Relaxed surfaces of Si3Be4C5 (I-4m2)

Miller indices refer to the conventional cell with roughly a = 3.1 Å, c = 21.9 Å. A slab's termination, or an adsorbate's site, needn't be the most stable one. Unless it was free, the lattice is the bulk crystal's, which may come from another functional.

A (103) slab (16 Be, 20 C and 12 Si atoms), relaxed in r2SCAN with the first 17 atoms held:
48
Lattice="3.0562 0 0 -1.5281 11.8827 0 0 0 24.8533" pbc="T T F"
C 0 5.268 10.645
Be 0 1.586 10.762
C 1.528 2.699 11.227
Si 0 10.949 11.364
Be 0 3.597 11.602
C 0 0.129 11.809
Si 1.528 8.345 11.932
Be 1.528 1.212 12.261
C 0 9.355 12.354
Si 0 5.742 12.499
C 1.528 6.746 12.919
Be 1.528 3.222 13.102
C 0 4.089 13.465
Be 0 0.407 13.581
C 1.528 1.52 14.046
Si 0 9.77 14.184
Be 0 2.417 14.422
Si 0 8.052 7.249
C 1.528 8.965 7.277
Be 1.528 5.556 7.67
C 0 6.35 7.882
Be 0 2.941 8.001
C 1.528 3.864 8.367
Si 1.529 0.271 8.591
C 0 1.324 8.776
Be 0 4.797 8.812
Si 1.528 9.535 9.032
Be 1.528 2.45 9.43
C 0 10.545 9.496
Si 0 6.932 9.752
C 1.528 7.953 10.111
Be 1.528 4.425 10.333
C 1.528 10.847 14.618
Si 1.528 7.202 14.789
Be 1.528 0.029 15.078
C 0 8.217 15.222
Si 0 4.512 15.401
C 1.528 5.536 15.754
Be 1.528 2.016 15.9
C 0 2.877 16.179
Be 1.528 11.166 16.431
C 1.528 0.407 16.876
Be 0 1.389 17.115
Si 0 8.669 17.184
Si 1.528 6.304 17.432
C 1.528 9.768 17.546
Be 0 10.783 17.854
C 0 6.998 17.96

A (1 1 10) slab (28 Be, 35 C and 21 Si atoms), relaxed in r2SCAN:
84
Lattice="4.3221 0 0 0 15.3928 0 0 0 23.1278" pbc="T T F"
Be 0.131 4.571 6.894
C 1.067 9.271 6.896
C 1.109 12.407 6.898
C 1.292 0.213 7.043
Be 2.205 1.692 7.033
C 1.168 3.164 7.033
C 0.966 6.098 6.959
Be 0.263 1.673 7.058
Si 1.817 7.663 7.13
Si 1.913 10.833 7.117
Si 1.968 13.962 7.142
Be 2.035 4.723 7.185
Be 0.078 0.03 8.356
C 3.359 1.664 8.444
C 3.171 7.747 8.429
Si 4.263 9.301 8.363
C 3.241 10.869 8.408
Si 4.318 12.414 8.37
Be 2.241 3.106 8.486
C 3.237 4.646 8.468
Si 4.243 6.22 8.501
C 3.303 14.01 8.479
Be 2.271 0.252 8.6
Be 0.052 3.236 8.584
Be 0.045 1.574 9.943
Be 2.199 13.909 9.943
C 1.136 0.133 10.05
C 1.034 6.266 10.033
Si 2.107 7.812 10.008
C 1.03 9.347 9.963
Si 2.136 10.886 9.977
C 1.097 12.478 10.025
C 1.088 3.154 10.051
Si 2.121 4.739 10.074
Be 0.06 14.052 10.096
Be 2.148 1.728 10.196
Be 2.194 0.039 11.512
C 3.217 7.832 11.534
Si 4.309 9.367 11.506
Be 0.03 12.372 11.462
C 3.253 1.634 11.574
Si 4.309 3.215 11.621
C 3.217 4.75 11.593
Si 4.29 6.291 11.564
C 3.253 10.947 11.554
Be 2.194 12.543 11.615
C 3.285 13.987 11.564
Be 0.03 0.209 11.666
Be 2.148 10.853 12.931
Be 0.06 13.922 13.031
C 1.097 0.104 13.103
Si 2.107 4.77 13.12
C 1.034 6.316 13.094
Si 2.121 7.842 13.054
C 1.088 9.428 13.077
C 1.136 12.449 13.078
Si 2.136 1.695 13.151
C 1.03 3.234 13.164
Be 0.045 11.007 13.185
Be 2.199 14.066 13.185
Be 0.052 9.345 14.544
Be 2.271 12.329 14.528
Si 4.243 6.361 14.627
Be 2.241 9.476 14.642
C 3.303 13.964 14.649
C 3.241 1.712 14.72
C 3.171 4.835 14.699
C 3.237 7.935 14.66
C 3.359 10.917 14.684
Si 4.318 0.167 14.758
Si 4.263 3.28 14.765
Be 0.078 12.551 14.772
Be 2.035 7.858 15.943
Si 1.913 1.748 16.011
Si 1.817 4.919 15.998
Si 1.968 14.013 15.986
C 1.168 9.417 16.095
Be 0.263 10.908 16.069
Be 2.205 10.889 16.094
C 1.292 12.369 16.084
C 1.109 0.175 16.229
C 1.067 3.311 16.232
C 0.966 6.483 16.169
Be 0.131 8.01 16.234

A (001) slab (4 Be, 5 C and 3 Si atoms), relaxed in r2SCAN with the first 3 atoms held:
12
Lattice="3.0562 0 0 0 3.0562 0 0 0 24.4499" pbc="T T F"
Si 1.528 1.528 11.131
C 1.528 0 12.22
Si 0 0 13.314
Be 0 0 7.142
C 1.528 0 7.806
Be 1.528 1.528 8.643
Be 0 0 9.177
C 0 1.528 10.002
C 0 1.528 14.408
Si 1.528 1.528 15.514
C 1.528 0 16.614
Be 0 0 17.125

A (105) slab (20 Be, 25 C and 15 Si atoms), relaxed in r2SCAN with the first 19 atoms held:
60
Lattice="3.0562 0 0 -1.5281 13.3627 0 0 0 25.1362" pbc="T T F"
Be 0 3.548 10.613
Be 1.528 1.077 10.754
Be 0 0.013 11.875
Si 0 5.455 11.943
Si 1.528 8.12 11.937
Si 0 10.785 11.932
Be 1.528 2.865 12
C 0 3.636 12.538
C 1.528 1.002 12.564
C 1.528 6.348 12.565
C 0 9.018 12.563
C 1.528 11.73 12.591
Be 0 1.8 13.121
Be 0 12.693 13.262
Si 1.528 6.373 14.445
Si 0 9.038 14.439
Be 1.528 11.628 14.382
Be 1.528 1.118 14.507
Si 0 3.708 14.45
Si 1.528 11.608 6.609
Be 0 3.687 6.901
Si 1.528 0.899 7.057
Be 1.528 6.316 7.161
C 0 1.93 7.301
Si 0 8.826 7.274
C 1.528 9.795 7.445
C 1.528 4.519 7.46
C 0 12.499 7.462
C 0 7.049 7.571
Be 0 5.317 8.126
Be 1.528 2.909 8.19
Be 0 1.78 9.35
Si 1.528 9.876 9.407
Si 0 12.547 9.353
Be 1.528 4.613 9.535
Si 0 7.189 9.509
C 0 0.143 10.02
C 1.528 2.753 9.963
C 0 5.368 10.017
C 0 10.782 10.009
C 1.528 8.099 10.063
C 0 1.914 14.942
C 1.528 4.606 15.031
C 0 12.634 15.029
C 0 7.278 15.072
C 1.528 9.992 15.087
Be 0 0.192 15.679
Be 0 10.962 15.758
Be 1.528 9.899 16.91
Si 1.529 4.543 17.006
Si 0.001 7.296 17.039
Be 0 12.718 16.998
C 0.001 5.48 17.338
C 0 0.091 17.493
Si 0.001 1.877 17.49
C 1.529 2.827 17.624
C 0 10.887 17.591
C 1.529 8.266 17.681
Be 1.528 11.789 18.047
Be 0.001 9.195 18.204

A (105) slab (20 Be, 25 C and 15 Si atoms), relaxed in r2SCAN with the first 19 atoms held:
60
Lattice="3.0562 0 0 -1.5281 13.3627 0 0 0 25.1362" pbc="T T F"
Be 0 3.548 10.613
Be 1.528 1.077 10.754
Be 0 0.013 11.875
Si 0 5.455 11.943
Si 1.528 8.12 11.937
Si 0 10.785 11.932
Be 1.528 2.865 12
C 0 3.636 12.538
C 1.528 1.002 12.564
C 1.528 6.348 12.565
C 0 9.018 12.563
C 1.528 11.73 12.591
Be 0 1.8 13.121
Be 0 12.693 13.262
Si 1.528 6.373 14.445
Si 0 9.038 14.439
Be 1.528 11.628 14.382
Be 1.528 1.118 14.507
Si 0 3.708 14.45
Si 1.528 11.604 6.615
Be 0 3.684 6.906
Si 1.528 0.898 7.058
Be 1.528 6.315 7.164
C 0 1.93 7.307
Si 0 8.825 7.27
C 1.528 9.794 7.448
C 1.528 4.517 7.465
C 0 12.496 7.463
C 0 7.048 7.574
Be 0 5.316 8.128
Be 1.528 2.906 8.193
Be 0 1.778 9.348
Si 1.528 9.875 9.407
Si 0 12.546 9.353
Be 1.528 4.612 9.535
Si 0 7.189 9.51
C 0 0.142 10.022
C 1.528 2.752 9.968
C 0 5.366 10.02
C 0 10.781 10.009
C 1.528 8.098 10.064
C 0 1.892 14.977
C 1.528 4.603 15.023
C 0 12.603 15.009
C 0 7.28 15.075
C 1.528 9.989 15.089
Be 0 0.096 15.615
Be 0 10.94 15.748
Be 1.528 9.922 16.918
Si 1.528 4.613 17.004
Be 0 12.695 16.951
Si 0 1.892 17.133
Si 0 7.318 17.054
C 0 0.103 17.416
C 1.528 2.837 17.427
C 0 5.525 17.386
C 0 10.91 17.584
C 1.528 8.297 17.684
Be 1.528 11.823 18.03
Be 0 9.22 18.206
